Relaxed structures from a DFT study of 1,2,4-triazole adsorbed on α-cristobalite SiO2(101) with 2.4 OSiMe3 and 2.4 OH per nm²

They can include metastable forms and reference structures, such as a clean host or a free molecule. Learned potentials proposed many of the starting structures, and made any amorphous part.

A slab (C14H51N3O64Si36), relaxed in r2SCAN+rVV10 with the first 40 atoms held:
168
Lattice="12.8567 0 0 -2.0524 12.6918 0 0 0 33" pbc="T T F"
H 7.08 2.814 5
H 3.353 5.987 5
H -0.375 9.16 5
H 8.755 12.333 5
H 1.73 0.184 5.474
H 10.859 3.357 5.474
H 7.132 6.53 5.474
H 3.405 9.703 5.474
O 5.86 1.102 6.332
O 2.133 4.275 6.332
O 11.262 7.448 6.332
O 7.535 10.621 6.332
Si 6.589 2.542 6.355
Si 2.862 5.715 6.355
Si -0.866 8.888 6.355
Si 8.264 12.061 6.355
Si 2.254 0.294 6.843
O 9.267 0.518 6.773
Si 11.383 3.467 6.843
O 5.539 3.691 6.773
Si 7.656 6.64 6.843
O 1.812 6.864 6.773
Si 3.929 9.813 6.843
O 10.941 10.037 6.773
O 0 2.816 6.898
O 9.129 5.989 6.898
O 5.402 9.162 6.898
O 1.675 12.335 6.898
Si 5.232 0.017 7.345
O 2.383 1.84 7.29
Si 1.505 3.19 7.345
O 11.512 5.013 7.29
Si 10.634 6.363 7.345
O 7.785 8.186 7.29
Si 6.907 9.536 7.345
O 4.058 11.358 7.29
O 7.806 2.577 7.414
O 4.078 5.75 7.414
O 0.351 8.923 7.414
O 9.48 12.096 7.414
Si 9.104 1.725 7.832
Si 5.375 4.89 7.847
Si 1.651 8.067 7.845
O 10.412 2.67 7.866
O 6.682 5.841 7.865
O 2.955 9.02 7.866
Si 10.775 11.236 7.851
O -0.772 12.186 7.866
O 5.286 0.635 8.835
O 1.554 3.807 8.842
O 10.683 6.988 8.835
O 6.918 10.142 8.855
O 8.867 1.14 9.308
O 5.163 4.282 9.327
O 1.454 7.494 9.34
O 10.555 10.65 9.34
O 0.443 1.898 10.238
O 9.513 5.095 10.202
O 2.07 11.436 10.232
Si 4.81 0.211 10.312
Si 1.088 3.377 10.326
Si 10.197 6.559 10.312
O 5.814 8.247 10.264
Si 6.464 9.724 10.355
O 11.057 0.59 10.666
Si 9.567 1.196 10.755
O 3.701 1.26 10.833
O 7.319 3.73 10.77
Si 5.822 4.337 10.802
O 3.591 6.951 10.823
Si 2.094 7.537 10.823
O -0.161 10.116 10.784
Si -1.669 10.696 10.827
O -0.024 4.412 10.872
O 9.107 7.615 10.851
O 5.376 10.77 10.943
O 6.047 0.241 11.34
Si 12.522 0.914 11.265
O 9.668 2.71 11.329
Si 8.819 4.085 11.263
O 5.918 5.855 11.343
O 11.446 6.571 11.334
Si 5.098 7.257 11.334
Si 1.335 10.445 11.276
O 2.33 3.424 11.357
O 2.135 9.053 11.411
O 7.722 9.764 11.369
O -1.581 12.212 11.393
O 8.672 0.299 11.732
Si 3.586 2.525 11.838
O 4.918 3.438 11.795
Si -0.145 5.703 11.84
O 1.186 6.619 11.781
O 10.302 9.785 11.817
Si 8.968 8.868 11.871
Si 5.28 12.097 11.864
O 12.456 1.556 12.751
O 8.859 4.72 12.757
O 5.19 7.89 12.8
O 1.356 11.118 12.774
H 12.078 2.434 12.857
H 8.369 5.536 12.905
H 1.107 12.046 12.861
O 3.352 1.933 13.316
H 4.442 8.238 13.349
H 7.459 2.285 13.399
O -0.341 5.211 13.358
O 8.76 8.302 13.355
O 5.131 11.808 13.441
H 0.04 8.189 13.684
H 11.145 8.044 13.858
H 5.887 1.789 14.012
H 2.104 10.169 14.127
H 7.98 12.287 14.09
H 6.509 6.345 14.246
C 6.948 1.842 14.257
H 3.57 4.847 14.31
H 6.138 9.665 14.306
H 9.835 1.317 14.355
C -0.761 7.856 14.353
H 0.776 3.287 14.539
Si 7.665 0.167 14.656
C 9.532 0.332 14.72
N 3.45 8.697 14.675
H 5.032 4.003 14.82
Si -0.463 6.068 14.788
Si 3.098 2.48 14.871
Si 8.066 8.178 14.857
N 2.491 9.616 14.896
H 0.816 1.585 14.985
C 3.966 4.121 15.025
H 7.974 5.675 15.005
C 7.263 6.503 15.021
H 7.076 2.533 15.096
H 1.954 6.372 15.091
C 6.849 9.541 15.119
C 1.27 2.558 15.182
H 10.107 5.214 15.197
H -0.715 8.482 15.247
H 7.384 10.481 15.262
H 3.518 0.204 15.716
H 9.914 0.222 15.738
C 11.056 5.187 15.733
C 1.137 6.023 15.725
H 11.346 4.135 15.826
C 3.71 8.242 15.891
C 3.815 1.21 16.027
H 3.854 4.548 16.024
H 6.754 6.451 15.989
H 6.287 9.346 16.036
H 9.889 9.345 16.049
H 4.902 1.242 16.065
H 1.397 5.037 16.104
H 4.444 7.468 16.053
H 1.068 2.822 16.223
H 10.101 7.598 16.208
C 9.364 8.396 16.176
C 2.225 9.672 16.207
H 3.89 11.906 16.164
C 4.935 12.2 16.259
H 1.079 6.706 16.577
H 1.491 10.339 16.631
H 5.492 11.331 16.608
H 10.908 5.579 16.74
N 2.981 8.814 16.873
H 7.047 0.275 17.036
H 3.439 1.363 17.041
H 8.861 8.427 17.147

A slab (C14H51N3O64Si36), relaxed in r2SCAN+rVV10 with the first 40 atoms held:
168
Lattice="12.8567 0 0 -2.0524 12.6918 0 0 0 33" pbc="T T F"
H 7.08 2.814 5
H 3.353 5.987 5
H -0.375 9.16 5
H 8.755 12.333 5
H 1.73 0.184 5.474
H 10.859 3.357 5.474
H 7.132 6.53 5.474
H 3.405 9.703 5.474
O 5.86 1.102 6.332
O 2.133 4.275 6.332
O 11.262 7.448 6.332
O 7.535 10.621 6.332
Si 6.589 2.542 6.355
Si 2.862 5.715 6.355
Si -0.866 8.888 6.355
Si 8.264 12.061 6.355
Si 2.254 0.294 6.843
O 9.267 0.518 6.773
Si 11.383 3.467 6.843
O 5.539 3.691 6.773
Si 7.656 6.64 6.843
O 1.812 6.864 6.773
Si 3.929 9.813 6.843
O 10.941 10.037 6.773
O 0 2.816 6.898
O 9.129 5.989 6.898
O 5.402 9.162 6.898
O 1.675 12.335 6.898
Si 5.232 0.017 7.345
O 2.383 1.84 7.29
Si 1.505 3.19 7.345
O 11.512 5.013 7.29
Si 10.634 6.363 7.345
O 7.785 8.186 7.29
Si 6.907 9.536 7.345
O 4.058 11.358 7.29
O 7.806 2.577 7.414
O 4.078 5.75 7.414
O 0.351 8.923 7.414
O 9.48 12.096 7.414
Si 9.104 1.725 7.832
Si 5.375 4.89 7.848
Si 1.651 8.067 7.846
O 10.412 2.67 7.866
O 6.682 5.841 7.865
O 2.955 9.02 7.866
Si 10.775 11.236 7.85
O -0.772 12.185 7.867
O 5.286 0.637 8.834
O 1.554 3.806 8.842
O 10.683 6.987 8.835
O 6.917 10.139 8.856
O 8.866 1.14 9.308
O 5.163 4.284 9.328
O 1.455 7.494 9.341
O 10.552 10.65 9.339
O 0.444 1.895 10.237
O 9.516 5.093 10.202
O 2.074 11.431 10.222
Si 4.811 0.208 10.31
Si 1.089 3.375 10.326
Si 10.198 6.556 10.313
O 5.818 8.243 10.271
Si 6.466 9.72 10.357
O 11.057 0.59 10.665
Si 9.567 1.195 10.755
O 3.699 1.252 10.836
O 7.32 3.732 10.77
Si 5.822 4.335 10.804
O 3.591 6.953 10.826
Si 2.094 7.537 10.824
O -0.161 10.116 10.773
Si -1.669 10.694 10.824
O -0.023 4.409 10.873
O 9.107 7.611 10.853
O 5.377 10.766 10.945
O 6.048 0.238 11.337
Si 12.522 0.912 11.265
O 9.667 2.708 11.33
Si 8.819 4.084 11.264
O 11.448 6.569 11.333
Si 5.097 7.256 11.342
Si 1.334 10.446 11.267
O 2.332 3.42 11.356
O 5.913 5.851 11.351
O 2.132 9.053 11.412
O 7.727 9.764 11.368
O -1.582 12.209 11.392
O 8.673 0.295 11.732
Si 3.587 2.519 11.838
O 4.92 3.429 11.792
Si -0.143 5.701 11.84
O 1.187 6.616 11.781
O 10.306 9.78 11.816
Si 8.97 8.865 11.871
Si 5.281 12.094 11.863
O 12.457 1.554 12.75
O 8.86 4.72 12.758
O 5.189 7.891 12.807
O 1.352 11.124 12.762
H 1.106 12.053 12.849
H 12.076 2.431 12.857
H 8.37 5.535 12.905
O 3.352 1.93 13.318
H 7.457 2.281 13.397
O -0.339 5.209 13.358
H 4.449 8.232 13.371
O 8.761 8.301 13.355
O 5.129 11.806 13.44
H 0.035 8.186 13.682
H 11.141 8.037 13.855
H 5.884 1.788 14.009
H 2.118 10.161 14.087
H 7.975 12.288 14.094
H 6.508 6.345 14.244
C 6.944 1.84 14.255
H 3.56 4.854 14.291
H 6.14 9.667 14.306
H 9.829 1.317 14.365
C -0.765 7.853 14.351
H 0.774 3.285 14.537
Si 7.659 0.165 14.657
C 9.526 0.331 14.725
N 3.461 8.709 14.702
H 5.028 4.017 14.798
Si -0.463 6.065 14.788
Si 3.099 2.488 14.869
Si 8.066 8.177 14.858
N 2.485 9.62 14.874
H 0.822 1.584 14.988
C 3.963 4.133 15.008
H 7.97 5.674 15.008
C 7.26 6.503 15.02
H 7.072 2.532 15.093
H 1.953 6.382 15.094
C 6.85 9.54 15.119
C 1.271 2.56 15.181
H 10.108 5.207 15.195
H -0.721 8.48 15.245
H 7.386 10.48 15.265
H 3.537 0.221 15.73
H 9.906 0.217 15.743
C 11.058 5.182 15.732
C 1.137 6.025 15.725
H 11.35 4.132 15.828
C 3.683 8.277 15.935
C 3.824 1.231 16.035
H 3.855 4.565 16.006
H 6.747 6.453 15.986
H 6.287 9.344 16.035
H 4.91 1.272 16.077
H 1.402 5.039 16.099
H 4.417 7.514 16.139
H 9.889 9.341 16.052
H 1.069 2.826 16.222
H 10.1 7.594 16.209
C 9.363 8.392 16.177
C 2.171 9.694 16.173
H 3.877 11.91 16.16
C 4.924 12.196 16.257
H 1.073 6.703 16.581
H 1.413 10.358 16.558
H 5.476 11.322 16.602
H 10.907 5.575 16.739
N 2.911 8.856 16.88
H 7.041 0.267 17.038
H 3.443 1.388 17.047
H 8.86 8.421 17.149

A slab (C14H51N3O64Si36), relaxed in r2SCAN+rVV10 with the first 40 atoms held:
168
Lattice="12.8567 0 0 -2.0524 12.6918 0 0 0 33" pbc="T T F"
H 7.08 2.814 5
H 3.353 5.987 5
H -0.375 9.16 5
H 8.755 12.333 5
H 1.73 0.184 5.474
H 10.859 3.357 5.474
H 7.132 6.53 5.474
H 3.405 9.703 5.474
O 5.86 1.102 6.332
O 2.133 4.275 6.332
O 11.262 7.448 6.332
O 7.535 10.621 6.332
Si 6.589 2.542 6.355
Si 2.862 5.715 6.355
Si -0.866 8.888 6.355
Si 8.264 12.061 6.355
Si 2.254 0.294 6.843
O 9.267 0.518 6.773
Si 11.383 3.467 6.843
O 5.539 3.691 6.773
Si 7.656 6.64 6.843
O 1.812 6.864 6.773
Si 3.929 9.813 6.843
O 10.941 10.037 6.773
O 0 2.816 6.898
O 9.129 5.989 6.898
O 5.402 9.162 6.898
O 1.675 12.335 6.898
Si 5.232 0.017 7.345
O 2.383 1.84 7.29
Si 1.505 3.19 7.345
O 11.512 5.013 7.29
Si 10.634 6.363 7.345
O 7.785 8.186 7.29
Si 6.907 9.536 7.345
O 4.058 11.358 7.29
O 7.806 2.577 7.414
O 4.078 5.75 7.414
O 0.351 8.923 7.414
O 9.48 12.096 7.414
Si 9.104 1.725 7.83
Si 5.375 4.889 7.85
Si 1.651 8.067 7.846
O 10.412 2.67 7.866
O 6.682 5.84 7.866
O 2.955 9.02 7.865
Si 10.775 11.236 7.85
O -0.772 12.185 7.866
O 5.284 0.634 8.836
O 1.564 3.813 8.836
O 10.68 6.984 8.838
O 6.915 10.144 8.855
O 8.864 1.138 9.304
O 5.163 4.281 9.331
O 1.464 7.486 9.339
O 10.545 10.656 9.34
O 0.429 1.898 10.204
O 9.487 5.101 10.198
O 2.054 11.436 10.219
Si 4.794 0.209 10.31
Si 1.077 3.377 10.31
Si 10.185 6.558 10.314
O 5.81 8.248 10.254
Si 6.458 9.726 10.356
O 11.047 0.586 10.673
Si 9.559 1.196 10.751
O 3.691 1.269 10.828
O 7.304 3.725 10.797
Si 5.807 4.332 10.814
O -0.041 4.415 10.835
Si 2.09 7.538 10.828
O -0.172 10.113 10.771
Si -1.673 10.701 10.824
O 3.587 6.949 10.857
O 9.102 7.622 10.855
O 5.369 10.772 10.946
Si 12.519 0.922 11.247
O 6.025 0.234 11.349
O 9.662 2.712 11.32
Si 8.81 4.086 11.266
O 11.427 6.56 11.344
Si 5.103 7.265 11.336
Si 1.321 10.45 11.276
O 2.304 3.419 11.358
O 5.901 5.849 11.357
O 2.124 9.056 11.404
O 7.715 9.767 11.372
O -1.585 12.221 11.388
O 8.655 0.303 11.724
Si 3.561 2.526 11.84
O 4.893 3.441 11.807
Si -0.154 5.691 11.825
O 1.169 6.617 11.776
O 10.296 9.797 11.819
Si 8.965 8.876 11.873
Si 5.265 12.098 11.865
O 12.469 1.596 12.72
H 12.131 2.493 12.807
O 8.877 4.718 12.76
O 5.231 7.997 12.751
O 1.342 11.124 12.763
H 1.068 12.046 12.83
H 8.388 5.532 12.92
O 3.309 1.936 13.31
H 7.607 2.283 13.342
O -0.336 5.154 13.331
O 8.768 8.318 13.363
O 5.128 11.829 13.452
H 4.685 7.852 13.568
H 0.202 8.139 13.828
H 2.92 9.787 13.787
H 11.3 7.998 13.942
H 8.02 12.102 13.968
H 6.066 1.884 14.086
H 6.577 6.286 14.127
H 10.018 1.149 14.192
C 7.146 1.881 14.246
H 6.179 9.7 14.32
C -0.619 7.774 14.454
Si 7.786 0.173 14.627
C 9.661 0.2 14.599
H 0.812 3.079 14.728
C 3.08 9.301 14.735
Si -0.366 5.958 14.793
Si 3.01 1.965 14.935
Si 8.062 8.153 14.852
H 0.621 1.348 14.952
H 7.97 5.655 15.032
H 2.09 6.017 14.961
C 7.251 6.474 14.965
N 3.754 8.183 14.957
H 7.375 2.579 15.057
H 2.391 12.649 15.091
H 3.899 4.252 15.196
C 6.844 9.51 15.16
C 1.202 2.215 15.267
H 10.187 5.185 15.258
H 0.674 12.229 15.251
H -0.598 8.347 15.384
H 7.374 10.431 15.405
C 3.495 0.261 15.54
H 10.085 0.088 15.6
C 1.275 5.779 15.648
H 5.096 3.072 15.723
C 4.032 3.306 15.726
H 11.397 4.048 15.843
C 11.15 5.111 15.766
H 6.647 6.437 15.877
N 2.621 9.771 15.898
H 6.231 9.248 16.027
H 1.444 4.783 16.054
H 9.902 9.256 16.077
H 2.097 10.618 16.062
H 10.093 7.502 16.166
C 9.365 8.31 16.174
H 1.035 2.375 16.336
C 3.678 8.032 16.305
C 5.098 12.312 16.291
H 5.167 11.234 16.43
H 1.331 6.491 16.476
H 4.062 12.611 16.455
H 3.595 0.241 16.629
H 3.722 3.463 16.762
H 11.046 5.502 16.78
H 4.121 7.205 16.837
N 2.998 8.977 16.925
H 7.75 0.094 17.074
H 8.873 8.309 17.151

A slab (C14H51N3O64Si36), relaxed in r2SCAN+rVV10 with the first 40 atoms held:
168
Lattice="12.8567 0 0 -2.0524 12.6918 0 0 0 33" pbc="T T F"
H 7.08 2.814 5
H 3.353 5.987 5
H -0.375 9.16 5
H 8.755 12.333 5
H 1.73 0.184 5.474
H 10.859 3.357 5.474
H 7.132 6.53 5.474
H 3.405 9.703 5.474
O 5.86 1.102 6.332
O 2.133 4.275 6.332
O 11.262 7.448 6.332
O 7.535 10.621 6.332
Si 6.589 2.542 6.355
Si 2.862 5.715 6.355
Si -0.866 8.888 6.355
Si 8.264 12.061 6.355
Si 2.254 0.294 6.843
O 9.267 0.518 6.773
Si 11.383 3.467 6.843
O 5.539 3.691 6.773
Si 7.656 6.64 6.843
O 1.812 6.864 6.773
Si 3.929 9.813 6.843
O 10.941 10.037 6.773
O 0 2.816 6.898
O 9.129 5.989 6.898
O 5.402 9.162 6.898
O 1.675 12.335 6.898
Si 5.232 0.017 7.345
O 2.383 1.84 7.29
Si 1.505 3.19 7.345
O 11.512 5.013 7.29
Si 10.634 6.363 7.345
O 7.785 8.186 7.29
Si 6.907 9.536 7.345
O 4.058 11.358 7.29
O 7.806 2.577 7.414
O 4.078 5.75 7.414
O 0.351 8.923 7.414
O 9.48 12.096 7.414
Si 9.103 1.724 7.833
Si 5.376 4.89 7.846
Si 1.65 8.067 7.845
Si 10.776 11.236 7.85
O 10.413 2.669 7.866
O 6.682 5.842 7.865
O 2.955 9.019 7.866
O -0.772 12.187 7.867
O 5.28 0.639 8.835
O 1.543 3.805 8.844
O 10.704 6.99 8.83
O 6.917 10.139 8.858
O 8.867 1.144 9.312
O 5.169 4.276 9.323
O 1.453 7.491 9.338
O 10.56 10.645 9.337
O 9.565 5.071 10.192
O 2.127 11.415 10.245
Si 4.845 0.201 10.322
O 0.491 1.88 10.267
Si 1.116 3.368 10.338
Si 10.231 6.542 10.304
O 5.842 8.239 10.282
Si 6.491 9.715 10.367
O 11.084 0.6 10.624
Si 9.591 1.192 10.748
O 7.352 3.733 10.736
O -0.13 10.12 10.747
Si 5.849 4.324 10.789
O 3.612 6.943 10.783
Si 2.114 7.523 10.811
O 9.125 7.584 10.834
Si -1.645 10.678 10.815
O 3.727 1.22 10.883
O 0.001 4.383 10.918
O 5.414 10.753 10.987
O 6.108 0.249 11.317
Si 12.537 0.895 11.265
O 9.683 2.699 11.341
O 2.384 3.426 11.335
Si 8.844 4.08 11.254
O 5.933 5.839 11.338
O 11.483 6.567 11.32
Si 5.109 7.237 11.33
Si 1.361 10.43 11.27
O 2.151 9.033 11.414
O 7.768 9.749 11.358
O -1.577 12.187 11.399
O 8.73 0.276 11.741
Si 3.62 2.518 11.847
O 4.967 3.406 11.782
O 1.225 6.595 11.777
O 10.347 9.741 11.801
Si -0.117 5.699 11.853
Si 9.004 8.836 11.852
Si 5.322 12.1 11.88
O 8.864 4.731 12.742
O 12.432 1.512 12.759
O 5.169 7.837 12.81
O 1.355 11.091 12.773
H 12.019 2.373 12.872
H 8.421 5.578 12.862
H 1.087 12.014 12.863
O 3.368 1.981 13.344
H 4.43 8.229 13.339
O 8.801 8.242 13.327
H 7.475 2.304 13.421
O -0.325 5.259 13.384
O 5.142 11.844 13.458
H 0.068 8.233 13.629
H 11.173 8.115 13.809
H 5.849 1.839 13.91
H 9.973 0.234 14.1
H 3.468 4.998 14.089
H 2.051 10.124 14.147
C 6.887 1.88 14.239
C -0.735 7.93 14.308
H 6.07 9.553 14.255
H 6.492 6.436 14.376
H 0.736 3.373 14.468
H 4.968 4.221 14.602
Si 7.551 0.203 14.712
N 3.492 8.746 14.686
H 7.445 10.573 14.66
Si 3.087 2.66 14.845
C 3.907 4.333 14.839
Si -0.46 6.15 14.791
Si 8.106 8.25 14.836
N 2.472 9.593 14.914
C 6.919 9.655 14.925
C 9.389 0.409 15.006
H 0.845 1.685 14.96
H 6.959 2.58 15.076
C 1.254 2.682 15.134
H 7.982 5.759 15.068
C 7.286 6.599 15.109
H 10.099 5.32 15.169
H 1.946 6.5 15.161
H -0.68 8.58 15.184
H 9.579 1.442 15.313
C 11.034 5.303 15.73
H 3.825 4.83 15.808
C 1.118 6.124 15.765
H 7.72 12.447 15.791
H 11.317 4.254 15.859
C 3.804 8.322 15.902
H 6.547 9.77 15.946
H 3.513 0.52 15.999
H 9.915 9.509 15.952
C 3.835 1.556 16.139
H 4.923 1.575 16.139
H 1.389 5.14 16.139
H 6.832 6.577 16.104
H 4.597 7.608 16.059
C 9.402 8.562 16.136
H 3.596 12.084 16.069
H 1.028 2.962 16.166
H 10.151 7.778 16.21
C 2.223 9.644 16.229
C 4.668 12.202 16.223
H 5.074 11.224 16.481
H 1.018 6.792 16.625
H 10.861 5.723 16.722
H 1.45 10.262 16.658
N 3.049 8.849 16.89
H 6.861 0.168 17.085
H 3.495 1.87 17.129
H 8.904 8.641 17.107

A slab (C14H51N3O64Si36), relaxed in r2SCAN+rVV10 with the first 40 atoms held:
168
Lattice="12.8567 0 0 -2.0524 12.6918 0 0 0 33" pbc="T T F"
H 7.08 2.814 5
H 3.353 5.987 5
H -0.375 9.16 5
H 8.755 12.333 5
H 1.73 0.184 5.474
H 10.859 3.357 5.474
H 7.132 6.53 5.474
H 3.405 9.703 5.474
O 5.86 1.102 6.332
O 2.133 4.275 6.332
O 11.262 7.448 6.332
O 7.535 10.621 6.332
Si 6.589 2.542 6.355
Si 2.862 5.715 6.355
Si -0.866 8.888 6.355
Si 8.264 12.061 6.355
Si 2.254 0.294 6.843
O 9.267 0.518 6.773
Si 11.383 3.467 6.843
O 5.539 3.691 6.773
Si 7.656 6.64 6.843
O 1.812 6.864 6.773
Si 3.929 9.813 6.843
O 10.941 10.037 6.773
O 0 2.816 6.898
O 9.129 5.989 6.898
O 5.402 9.162 6.898
O 1.675 12.335 6.898
Si 5.232 0.017 7.345
O 2.383 1.84 7.29
Si 1.505 3.19 7.345
O 11.512 5.013 7.29
Si 10.634 6.363 7.345
O 7.785 8.186 7.29
Si 6.907 9.536 7.345
O 4.058 11.358 7.29
O 7.806 2.577 7.414
O 4.078 5.75 7.414
O 0.351 8.923 7.414
O 9.48 12.096 7.414
Si 9.11 1.723 7.833
Si 5.375 4.893 7.844
Si 1.647 8.068 7.839
O 10.409 2.679 7.865
O 6.681 5.844 7.866
O 2.957 9.015 7.866
Si 10.778 11.233 7.854
O -0.773 12.185 7.865
O 5.264 0.628 8.843
O 1.536 3.815 8.839
O 10.685 7.008 8.826
O 6.908 10.147 8.852
O 8.944 1.105 9.308
O 5.166 4.296 9.329
O 1.415 7.487 9.322
O 10.575 10.623 9.337
O 0.495 1.882 10.236
O 9.556 5.101 10.187
O 2.083 11.412 10.247
Si 4.804 0.191 10.328
Si 1.104 3.377 10.338
Si 10.235 6.566 10.309
O 5.831 8.245 10.285
Si 6.484 9.721 10.353
O 7.345 3.762 10.737
O 3.601 6.913 10.67
O 11.117 0.603 10.807
Si 9.622 1.192 10.768
Si 5.836 4.33 10.796
Si 2.109 7.518 10.774
O -0.126 10.049 10.783
Si -1.623 10.661 10.817
O 3.709 1.227 10.9
O 0.003 4.406 10.917
O 9.129 7.593 10.878
O 5.398 10.744 10.985
Si 8.849 4.092 11.232
O 6.076 0.233 11.322
Si 12.627 0.913 11.32
O 9.676 2.714 11.302
O 2.385 3.445 11.321
O 11.495 6.587 11.31
Si 5.064 7.221 11.278
O 7.756 9.765 11.339
Si 1.366 10.406 11.3
O 5.903 5.844 11.378
O 2.213 9.026 11.37
O -1.505 12.18 11.353
O 8.698 0.299 11.731
O 4.965 3.402 11.78
O 1.239 6.61 11.769
O 10.326 9.769 11.818
Si 3.602 2.531 11.855
Si -0.109 5.717 11.858
Si 8.986 8.863 11.872
Si 5.306 12.104 11.855
O 8.889 4.689 12.741
O -0.094 1.599 12.758
O 4.982 7.806 12.791
O 1.388 11.04 12.796
H 8.416 5.508 12.918
H 4.45 8.596 12.929
H 1.001 11.914 12.914
H 7.135 2.213 13.236
H 8.938 12.198 13.236
H 12.064 1.875 13.4
O 3.362 2.037 13.367
O -0.315 5.346 13.402
O 8.688 8.326 13.356
O 5.163 11.813 13.441
H -0.123 8.417 13.597
H 7.842 10.918 13.732
H 11.026 8.083 13.886
H 5.636 1.689 13.964
H 9.234 2.574 13.98
H 3.622 5.054 14.091
H 6.657 6.064 14.077
C 8.653 11.558 14.071
C 6.697 1.831 14.161
H 6.113 9.665 14.175
C -0.837 8.013 14.322
H 9.509 10.934 14.339
C 9.758 1.78 14.492
H 0.802 3.471 14.492
H 5.103 4.217 14.547
Si 7.46 0.224 14.662
N 11.003 1.882 14.796
C 4.059 4.372 14.825
Si -0.348 6.275 14.785
H 2.062 6.818 14.831
Si 7.94 8.06 14.813
N 9.149 0.612 14.888
H 6.809 2.6 14.929
Si 3.159 2.742 14.867
C 7.332 6.302 14.903
H 8.124 5.554 14.955
C 6.486 9.196 15.083
H 0.924 1.872 15.201
C 1.35 2.876 15.222
H -0.806 8.667 15.198
C 8.226 12.42 15.247
H 12.226 0.413 15.346
H 10.32 5.386 15.499
C 1.345 6.411 15.548
H 5.658 8.637 15.527
N 11.297 0.736 15.595
H 4.039 4.878 15.793
H 6.741 6.205 15.818
H 6.763 9.988 15.778
C 11.328 5.397 15.919
H 1.732 5.464 15.917
H 3.584 0.562 15.953
H 11.636 4.353 16.021
H 3.706 11.82 16.043
H 7.98 11.822 16.128
C 3.871 1.597 16.156
H 4.956 1.637 16.232
H 1.169 3.284 16.219
H 9.992 7.686 16.188
C 9.15 8.375 16.192
H 9.546 9.393 16.159
C 4.729 12.161 16.207
H 1.295 7.105 16.392
H 5.313 11.3 16.53
H 11.283 5.843 16.915
H 6.774 0.196 17.021
H 3.46 1.86 17.134
H 8.627 8.258 17.146
